Relaxed structures from a DFT study of C on Si's site at the Frank partial of interstitial type in Si (Fd-3m)

They can include metastable forms and reference structures, such as a clean host or a free molecule. Learned potentials proposed many of the starting structures, and made any amorphous part.

The defect in the dipole's cell (CSi623), relaxed in r2SCAN:
624
Lattice="20.0514 -20.3168 -0.0005 20.2121 20.3168 -0.0013 0 0 15.3992" pbc="T T T"
Si 25.355 -12.386 0.02
Si 18.647 -9.754 0.019
Si 14.101 -9.18 0.005
Si 20.899 -8.999 0.039
Si 14.129 -6.783 0.043
Si 25.566 6.791 0.041
Si 18.798 9.021 0.038
Si 25.58 9.18 0.001
Si 21.047 9.769 0.017
Si 14.335 12.404 0.019
Si 25.371 -10.041 0.058
Si 27.656 -9.508 0.102
Si 27.653 -7.123 0.118
Si 20.93 -6.644 0.079
Si 29.914 -6.534 0.128
Si 16.364 -5.903 0.067
Si 23.214 -5.944 0.099
Si 23.267 -3.558 0.139
Si 16.381 -3.52 0.118
Si 11.8 -2.813 0.12
Si 18.66 -2.737 0.128
Si 21.037 2.751 0.128
C 27.841 2.954 0.116
Si 23.315 3.529 0.118
Si 16.455 3.607 0.14
Si 23.334 5.91 0.066
Si 16.495 5.983 0.099
Si 9.774 6.568 0.131
Si 18.775 6.67 0.078
Si 12.039 7.151 0.119
Si 12.035 9.535 0.102
Si 14.321 10.06 0.058
Si 29.93 -4.129 0.17
Si 25.564 -2.827 0.164
Si 18.71 -0.365 0.192
Si 20.985 0.38 0.191
Si 14.167 2.899 0.168
Si 9.756 4.17 0.177
Si 25.561 -0.374 0.269
Si 14.176 0.476 0.28
Si 11.915 -0.293 0.425
Si 27.769 0.636 0.388
Si 8.303 -1.339 1.473
Si 31.405 1.339 1.472
Si 6.015 -1.136 1.598
Si 33.689 1.147 1.592
Si 19.748 -19.147 1.749
Si 35.846 -1.944 1.736
Si 33.736 -1.114 1.651
Si 5.955 1.126 1.656
Si 3.845 1.957 1.739
Si 37.813 1.98 1.73
Si 22.091 18.347 1.731
Si 19.944 19.158 1.748
Si 17.544 -15.995 1.836
Si 6.388 -4.771 1.84
Si 8.505 -3.636 1.84
Si 26.879 3.534 1.768
Si 31.076 3.621 1.802
Si 33.227 4.766 1.811
Si 22.133 16.004 1.834
Si 24.113 -16.059 1.869
Si 19.742 -15.202 1.854
Si 13.057 -13.223 1.862
Si 26.439 -13.246 1.945
Si 19.748 -12.87 1.898
Si 15.246 -12.24 1.886
Si 21.984 -12.139 1.919
Si 15.264 -9.881 1.924
Si 10.808 -9.58 1.891
Si 17.494 -9.02 1.946
Si 10.857 -7.2 1.887
Si 33.33 -4.728 1.895
Si 35.626 -4.244 1.866
Si 6.358 4.744 1.898
Si 26.747 5.996 1.927
Si 28.833 7.205 1.881
Si 22.196 9.028 1.945
Si 28.892 9.585 1.887
Si 24.425 9.882 1.924
Si 17.706 12.155 1.918
Si 24.433 12.24 1.887
Si 19.941 12.882 1.896
Si 26.615 13.219 1.866
Si 13.251 13.263 1.944
Si 19.938 15.214 1.852
Si 28.738 -10.43 2.03
Si 22.01 -9.802 1.961
Si 24.286 -9.169 1.984
Si 30.996 -7.475 2.038
Si 24.313 -6.802 2.02
Si 17.517 -6.657 1.987
Si 26.593 -6.176 2.044
Si 12.976 -6.034 1.971
Si 19.781 -5.878 2.006
Si 12.968 -3.596 2.035
Si 19.817 -3.514 2.047
Si 15.228 -2.735 2.05
Si 24.548 2.753 1.993
Si 19.889 3.53 2.049
Si 19.918 5.894 2.006
Si 13.106 6.214 2.047
Si 22.182 6.667 1.985
Si 15.388 6.83 2.021
Si 8.692 7.505 2.041
Si 15.409 9.194 1.985
Si 17.685 9.82 1.96
Si 10.951 10.458 2.03
Si 26.636 -3.76 2.075
Si 28.903 -3.075 2.105
Si 22.106 -2.778 2.066
Si 22.132 -0.403 2.12
Si 17.571 0.424 2.124
Si 17.599 2.8 2.068
Si 10.791 3.161 2.137
Si 13.071 3.805 2.083
Si 15.305 -0.339 2.177
Si 24.397 0.368 2.167
Si 28.801 -0.586 2.371
Si 10.878 0.721 2.426
Si 8.828 -0.068 3.336
Si 30.86 0.091 3.343
Si 5.039 -1.929 3.545
Si 34.654 1.937 3.542
Si 32.531 -1.58 3.569
Si 2.884 -1.16 3.647
Si 36.81 1.172 3.645
Si 7.155 1.597 3.576
Si 20.76 -18.342 3.678
Si 36.845 -1.142 3.66
Si 2.846 1.154 3.663
Si 34.457 4.224 3.733
Si 18.931 18.354 3.677
Si 20.822 -15.999 3.774
Si 23.04 -15.259 3.796
Si 16.425 -15.233 3.755
Si 16.416 -12.911 3.806
Si 23.074 -12.945 3.841
Si 18.632 -12.101 3.825
Si 11.951 -10.24 3.817
Si 9.707 -6.547 3.802
Si 5.184 -4.219 3.756
Si 9.728 -4.154 3.787
Si 32.248 -3.865 3.815
Si 7.442 3.884 3.821
Si 29.955 4.152 3.796
Si 29.977 6.545 3.798
Si 32.111 7.711 3.795
Si 25.593 9.146 3.836
Si 27.742 10.236 3.813
Si 21.053 12.108 3.825
Si 27.786 12.603 3.794
Si 23.266 12.914 3.808
Si 16.616 12.96 3.84
Si 23.229 15.237 3.765
Si 16.645 15.273 3.795
Si 18.862 16.011 3.773
Si 25.354 -12.385 3.87
Si 25.371 -10.04 3.907
Si 18.643 -9.759 3.867
Si 14.111 -9.169 3.854
Si 20.893 -9.007 3.888
Si 14.133 -6.775 3.892
Si 20.921 -6.655 3.928
Si 23.201 -5.962 3.948
Si 16.367 -5.898 3.916
Si 27.894 2.824 3.881
Si 23.37 3.529 3.933
Si 23.339 5.905 3.908
Si 16.496 5.983 3.949
Si 18.776 6.669 3.928
Si 25.582 6.74 3.865
Si 18.799 9.02 3.888
Si 21.049 9.768 3.867
Si 14.321 10.06 3.908
Si 14.336 12.403 3.869
Si 27.655 -9.506 3.95
Si 27.652 -7.121 3.965
Si 29.911 -6.524 3.97
Si 29.93 -4.114 4.005
Si 23.248 -3.586 3.987
Si 16.384 -3.517 3.967
Si 25.533 -2.869 4.012
Si 11.8 -2.813 3.97
Si 18.663 -2.735 3.977
Si 18.716 -0.362 4.04
Si 20.993 0.382 4.038
Si 21.072 2.752 3.96
Si 14.167 2.899 4.018
Si 16.455 3.606 3.99
Si 9.756 4.17 4.027
Si 9.774 6.568 3.982
Si 12.039 7.151 3.969
Si 12.035 9.535 3.951
Si 25.523 -0.447 4.122
Si 14.176 0.476 4.13
Si 11.916 -0.293 4.276
Si 27.78 0.331 4.267
Si 8.303 -1.34 5.323
Si 31.395 1.356 5.325
Si 6.015 -1.137 5.448
Si 33.68 1.148 5.446
Si 33.734 -1.113 5.499
Si 5.955 1.125 5.506
Si 19.748 -19.147 5.599
Si 35.844 -1.944 5.584
Si 3.845 1.957 5.588
Si 37.813 1.979 5.581
Si 22.091 18.345 5.582
Si 19.944 19.158 5.597
Si 24.109 -16.059 5.72
Si 17.535 -15.996 5.677
Si 19.735 -15.204 5.699
Si 13.071 -13.212 5.718
Si 19.744 -12.872 5.747
Si 15.254 -12.234 5.738
Si 10.807 -9.581 5.742
Si 10.856 -7.2 5.737
Si 6.389 -4.774 5.689
Si 33.329 -4.726 5.744
Si 35.625 -4.244 5.716
Si 8.505 -3.638 5.689
Si 31.181 3.646 5.699
Si 6.356 4.744 5.748
Si 33.294 4.779 5.692
Si 28.838 7.201 5.737
Si 28.887 9.582 5.74
Si 24.438 12.227 5.73
Si 19.943 12.881 5.747
Si 26.617 13.215 5.715
Si 19.939 15.212 5.702
Si 22.134 16.002 5.685
Si 26.438 -13.246 5.794
Si 21.98 -12.143 5.769
Si 15.268 -9.877 5.776
Si 22.005 -9.807 5.81
Si 24.281 -9.177 5.834
Si 17.497 -9.019 5.796
Si 17.517 -6.656 5.838
Si 12.977 -6.034 5.821
Si 26.728 3.601 5.842
Si 26.72 6.033 5.815
Si 22.187 6.662 5.832
Si 22.201 9.023 5.792
Si 15.41 9.193 5.835
Si 17.687 9.819 5.811
Si 24.435 9.864 5.764
Si 17.707 12.154 5.768
Si 13.249 13.265 5.792
Si 28.736 -10.43 5.879
Si 30.994 -7.472 5.882
Si 24.305 -6.813 5.87
Si 26.585 -6.19 5.894
Si 19.779 -5.88 5.856
Si 26.623 -3.782 5.928
Si 12.969 -3.595 5.885
Si 19.814 -3.516 5.898
Si 22.102 -2.783 5.915
Si 15.229 -2.735 5.899
Si 24.474 2.75 5.892
Si 17.611 2.801 5.912
Si 19.908 3.529 5.888
Si 13.073 3.806 5.934
Si 19.923 5.892 5.853
Si 13.108 6.215 5.897
Si 15.39 6.83 5.872
Si 8.691 7.505 5.891
Si 10.95 10.46 5.877
Si 28.901 -3.134 5.979
Si 22.128 -0.407 5.972
Si 15.308 -0.338 6.026
Si 17.576 0.425 5.973
Si 24.394 0.355 6.023
Si 10.793 3.161 5.987
Si 28.815 -0.698 6.265
Si 10.879 0.721 6.276
Si 8.829 -0.069 7.185
Si 30.864 0.082 7.182
Si 5.038 -1.931 7.395
Si 32.536 -1.584 7.42
Si 7.156 1.597 7.425
Si 34.655 1.939 7.392
Si 20.759 -18.343 7.529
Si 2.884 -1.159 7.496
Si 36.845 -1.144 7.509
Si 2.846 1.155 7.513
Si 36.809 1.17 7.495
Si 18.931 18.354 7.526
Si 20.81 -15.999 7.625
Si 23.031 -15.261 7.647
Si 16.454 -15.231 7.619
Si 5.185 -4.221 7.605
Si 9.729 -4.154 7.638
Si 29.957 4.159 7.645
Si 34.499 4.226 7.609
Si 32.115 7.714 7.648
Si 27.787 12.604 7.646
Si 23.232 15.228 7.614
Si 16.644 15.274 7.644
Si 18.861 16.011 7.622
Si 16.421 -12.909 7.66
Si 23.07 -12.947 7.692
Si 25.351 -12.388 7.72
Si 18.634 -12.1 7.677
Si 11.952 -10.238 7.669
Si 18.643 -9.759 7.719
Si 14.112 -9.168 7.704
Si 20.892 -9.008 7.739
Si 14.132 -6.775 7.743
Si 9.708 -6.546 7.654
Si 32.246 -3.869 7.666
Si 7.442 3.885 7.669
Si 29.982 6.549 7.655
Si 25.566 6.772 7.742
Si 18.803 9.018 7.738
Si 25.585 9.165 7.702
Si 21.054 9.763 7.717
Si 27.742 10.238 7.667
Si 21.056 12.105 7.674
Si 14.334 12.404 7.718
Si 23.273 12.902 7.656
Si 16.615 12.96 7.689
Si 25.368 -10.044 7.758
Si 27.653 -9.511 7.801
Si 27.65 -7.128 7.817
Si 20.919 -6.657 7.778
Si 29.914 -6.544 7.828
Si 23.198 -5.967 7.799
Si 16.367 -5.899 7.767
Si 23.243 -3.59 7.838
Si 16.383 -3.518 7.817
Si 11.801 -2.813 7.82
Si 18.661 -2.736 7.827
Si 21.046 2.751 7.827
Si 27.89 2.822 7.82
Si 23.323 3.531 7.817
Si 16.468 3.606 7.84
Si 23.331 5.909 7.766
Si 16.5 5.982 7.799
Si 9.774 6.569 7.831
Si 18.782 6.667 7.778
Si 12.038 7.153 7.818
Si 12.034 9.538 7.8
Si 14.32 10.061 7.757
Si 29.933 -4.148 7.87
Si 25.529 -2.879 7.864
Si 18.714 -0.364 7.891
Si 20.99 0.38 7.891
Si 14.175 2.899 7.867
Si 9.755 4.17 7.876
Si 25.521 -0.458 7.977
Si 14.178 0.476 7.979
Si 11.917 -0.293 8.125
Si 27.781 0.309 8.12
Si 8.303 -1.34 9.172
Si 31.389 1.347 9.171
Si 6.015 -1.137 9.297
Si 33.739 -1.115 9.349
Si 33.676 1.146 9.293
Si 19.747 -19.147 9.449
Si 35.848 -1.945 9.435
Si 5.955 1.125 9.355
Si 3.845 1.957 9.438
Si 37.811 1.979 9.431
Si 22.091 18.345 9.429
Si 19.944 19.158 9.447
Si 17.533 -15.997 9.548
Si 6.389 -4.775 9.54
Si 8.506 -3.638 9.539
Si 31.178 3.639 9.547
Si 33.291 4.775 9.545
Si 22.134 16.002 9.531
Si 24.109 -16.059 9.568
Si 19.733 -15.205 9.561
Si 13.069 -13.215 9.572
Si 26.438 -13.246 9.644
Si 19.743 -12.873 9.6
Si 15.253 -12.236 9.591
Si 21.979 -12.144 9.62
Si 15.267 -9.878 9.627
Si 10.807 -9.581 9.594
Si 17.496 -9.02 9.647
Si 10.856 -7.201 9.589
Si 33.329 -4.728 9.594
Si 35.625 -4.244 9.566
Si 6.356 4.744 9.597
Si 28.838 7.201 9.592
Si 22.201 9.024 9.648
Si 28.887 9.581 9.594
Si 24.435 9.865 9.633
Si 17.707 12.154 9.616
Si 24.438 12.228 9.59
Si 19.942 12.881 9.594
Si 26.617 13.214 9.567
Si 13.25 13.264 9.642
Si 19.939 15.212 9.551
Si 28.737 -10.431 9.73
Si 22.004 -9.808 9.661
Si 24.28 -9.178 9.685
Si 30.996 -7.476 9.741
Si 24.304 -6.814 9.721
Si 17.516 -6.657 9.688
Si 26.584 -6.193 9.746
Si 12.977 -6.034 9.672
Si 19.779 -5.88 9.707
Si 12.968 -3.596 9.736
Si 19.813 -3.516 9.749
Si 19.924 5.892 9.709
Si 26.719 6.034 9.676
Si 13.107 6.215 9.745
Si 22.187 6.663 9.692
Si 15.389 6.83 9.72
Si 8.691 7.505 9.741
Si 15.41 9.193 9.683
Si 17.687 9.819 9.658
Si 10.951 10.458 9.731
Si 26.621 -3.785 9.781
Si 28.898 -3.139 9.832
Si 22.101 -2.784 9.766
Si 15.229 -2.735 9.75
Si 22.129 -0.408 9.824
Si 17.575 0.425 9.824
Si 24.475 2.75 9.755
Si 17.612 2.801 9.773
Si 10.793 3.161 9.835
Si 19.909 3.53 9.76
Si 26.728 3.602 9.775
Si 13.073 3.806 9.781
Si 15.307 -0.338 9.877
Si 24.395 0.355 9.877
Si 28.814 -0.705 10.119
Si 10.879 0.721 10.124
Si 8.829 -0.068 11.034
Si 30.864 0.072 11.03
Si 5.039 -1.929 11.244
Si 34.649 1.937 11.24
Si 32.541 -1.586 11.268
Si 2.883 -1.161 11.345
Si 36.806 1.172 11.345
Si 7.155 1.597 11.274
Si 20.761 -18.342 11.378
Si 36.846 -1.142 11.359
Si 2.847 1.154 11.362
Si 18.932 18.354 11.376
Si 20.822 -15.999 11.476
Si 23.04 -15.26 11.497
Si 16.422 -15.237 11.483
Si 16.413 -12.914 11.515
Si 23.074 -12.945 11.542
Si 18.629 -12.103 11.529
Si 11.951 -10.243 11.52
Si 9.707 -6.547 11.505
Si 5.184 -4.219 11.454
Si 9.729 -4.155 11.488
Si 32.244 -3.869 11.516
Si 7.442 3.884 11.518
Si 29.953 4.148 11.496
Si 34.452 4.22 11.486
Si 29.977 6.54 11.511
Si 32.11 7.707 11.502
Si 27.744 10.234 11.523
Si 21.053 12.109 11.524
Si 27.787 12.602 11.498
Si 23.266 12.915 11.505
Si 16.616 12.96 11.538
Si 23.229 15.237 11.463
Si 16.645 15.273 11.494
Si 18.862 16.011 11.471
Si 25.354 -12.386 11.57
Si 25.37 -10.041 11.608
Si 18.641 -9.761 11.57
Si 14.111 -9.17 11.555
Si 20.891 -9.009 11.59
Si 14.133 -6.776 11.593
Si 20.92 -6.657 11.629
Si 23.199 -5.965 11.649
Si 16.367 -5.899 11.618
Si 23.341 5.906 11.624
Si 16.496 5.983 11.649
Si 18.776 6.67 11.628
Si 25.583 6.744 11.619
Si 18.799 9.02 11.587
Si 25.593 9.149 11.568
Si 21.049 9.768 11.567
Si 14.321 10.06 11.606
Si 14.336 12.403 11.567
Si 27.655 -9.508 11.651
Si 27.653 -7.124 11.668
Si 29.914 -6.532 11.685
Si 29.928 -4.125 11.735
Si 23.244 -3.588 11.688
Si 16.384 -3.517 11.668
Si 25.529 -2.873 11.715
Si 11.8 -2.813 11.67
Si 18.663 -2.735 11.678
Si 18.714 -0.362 11.741
Si 20.991 0.382 11.742
Si 21.074 2.753 11.696
Si 14.167 2.899 11.716
Si 23.373 3.531 11.7
Si 16.455 3.606 11.689
Si 9.756 4.17 11.725
Si 9.774 6.568 11.68
Si 12.039 7.15 11.668
Si 12.035 9.534 11.651
Si 25.524 -0.451 11.833
Si 14.176 0.476 11.829
Si 27.895 2.825 11.755
Si 11.915 -0.293 11.975
Si 27.787 0.321 11.971
Si 8.303 -1.339 13.022
Si 31.384 1.337 13.019
Si 6.015 -1.136 13.147
Si 33.673 1.149 13.143
Si 33.738 -1.113 13.199
Si 5.955 1.126 13.205
Si 19.749 -19.147 13.298
Si 35.848 -1.944 13.285
Si 3.845 1.956 13.288
Si 37.815 1.979 13.279
Si 22.091 18.347 13.28
Si 19.944 19.158 13.297
Si 24.113 -16.059 13.418
Si 17.544 -15.996 13.389
Si 19.742 -15.203 13.405
Si 19.747 -12.871 13.448
Si 15.241 -12.245 13.443
Si 10.808 -9.582 13.444
Si 10.857 -7.201 13.439
Si 6.388 -4.771 13.389
Si 33.33 -4.73 13.442
Si 35.626 -4.244 13.415
Si 8.505 -3.636 13.389
Si 6.358 4.743 13.447
Si 33.217 4.753 13.429
Si 33.264 7.085 13.428
Si 28.834 7.196 13.449
Si 28.893 9.579 13.448
Si 24.433 12.241 13.434
Si 19.941 12.882 13.445
Si 26.615 13.219 13.415
Si 19.938 15.214 13.401
Si 22.134 16.004 13.383
Si 26.439 -13.247 13.494
Si 21.983 -12.14 13.47
Si 15.262 -9.885 13.478
Si 22.008 -9.804 13.511
Si 24.284 -9.173 13.535
Si 17.493 -9.022 13.498
Si 17.516 -6.659 13.539
Si 12.976 -6.035 13.521
Si 31.059 3.604 13.457
Si 22.182 6.667 13.539
Si 22.196 9.028 13.495
Si 15.409 9.194 13.534
Si 17.685 9.82 13.509
Si 24.425 9.883 13.473
Si 17.706 12.155 13.467
Si 13.251 13.262 13.491
Si 28.738 -10.431 13.579
Si 30.997 -7.478 13.589
Si 24.309 -6.807 13.571
Si 26.589 -6.184 13.596
Si 19.779 -5.879 13.557
Si 26.624 -3.772 13.632
Si 12.968 -3.596 13.585
Si 19.815 -3.515 13.6
Si 22.104 -2.779 13.617
Si 15.228 -2.735 13.6
Si 17.599 2.801 13.616
Si 19.889 3.531 13.598
Si 13.071 3.805 13.632
Si 19.918 5.894 13.557
Si 26.746 5.992 13.564
Si 13.106 6.214 13.596
Si 15.388 6.83 13.57
Si 8.691 7.505 13.59
Si 10.952 10.456 13.58
Si 28.885 -3.093 13.7
Si 22.126 -0.404 13.673
Si 15.305 -0.339 13.726
Si 17.572 0.424 13.673
Si 24.389 0.366 13.727
Si 24.546 2.752 13.655
Si 10.791 3.161 13.685
Si 26.878 3.53 13.844
Si 28.787 -0.607 14.011
Si 10.879 0.721 13.975
Si 8.828 -0.068 14.884
Si 30.878 0.072 14.89
Si 5.039 -1.928 15.094
Si 32.544 -1.594 15.119
Si 7.155 1.597 15.125
Si 34.656 1.938 15.086
Si 20.76 -18.342 15.228
Si 2.884 -1.16 15.196
Si 36.845 -1.143 15.21
Si 2.846 1.154 15.212
Si 36.81 1.17 15.192
Si 18.932 18.354 15.227
Si 20.822 -15.999 15.324
Si 23.041 -15.26 15.346
Si 16.443 -15.23 15.318
Si 5.184 -4.219 15.305
Si 9.728 -4.153 15.337
Si 34.481 4.224 15.308
Si 32.073 7.674 15.349
Si 27.785 12.609 15.345
Si 23.229 15.237 15.314
Si 16.645 15.274 15.344
Si 18.862 16.011 15.322
Si 16.421 -12.908 15.359
Si 23.075 -12.946 15.391
Si 18.636 -12.097 15.376
Si 11.938 -10.263 15.368
Si 9.707 -6.544 15.353
Si 32.248 -3.875 15.365
Si 7.443 3.884 15.369
Si 29.651 3.994 15.37
Si 29.924 6.455 15.359
Si 27.741 10.245 15.366
Si 21.052 12.109 15.374
Si 23.266 12.914 15.356
Si 16.615 12.96 15.389
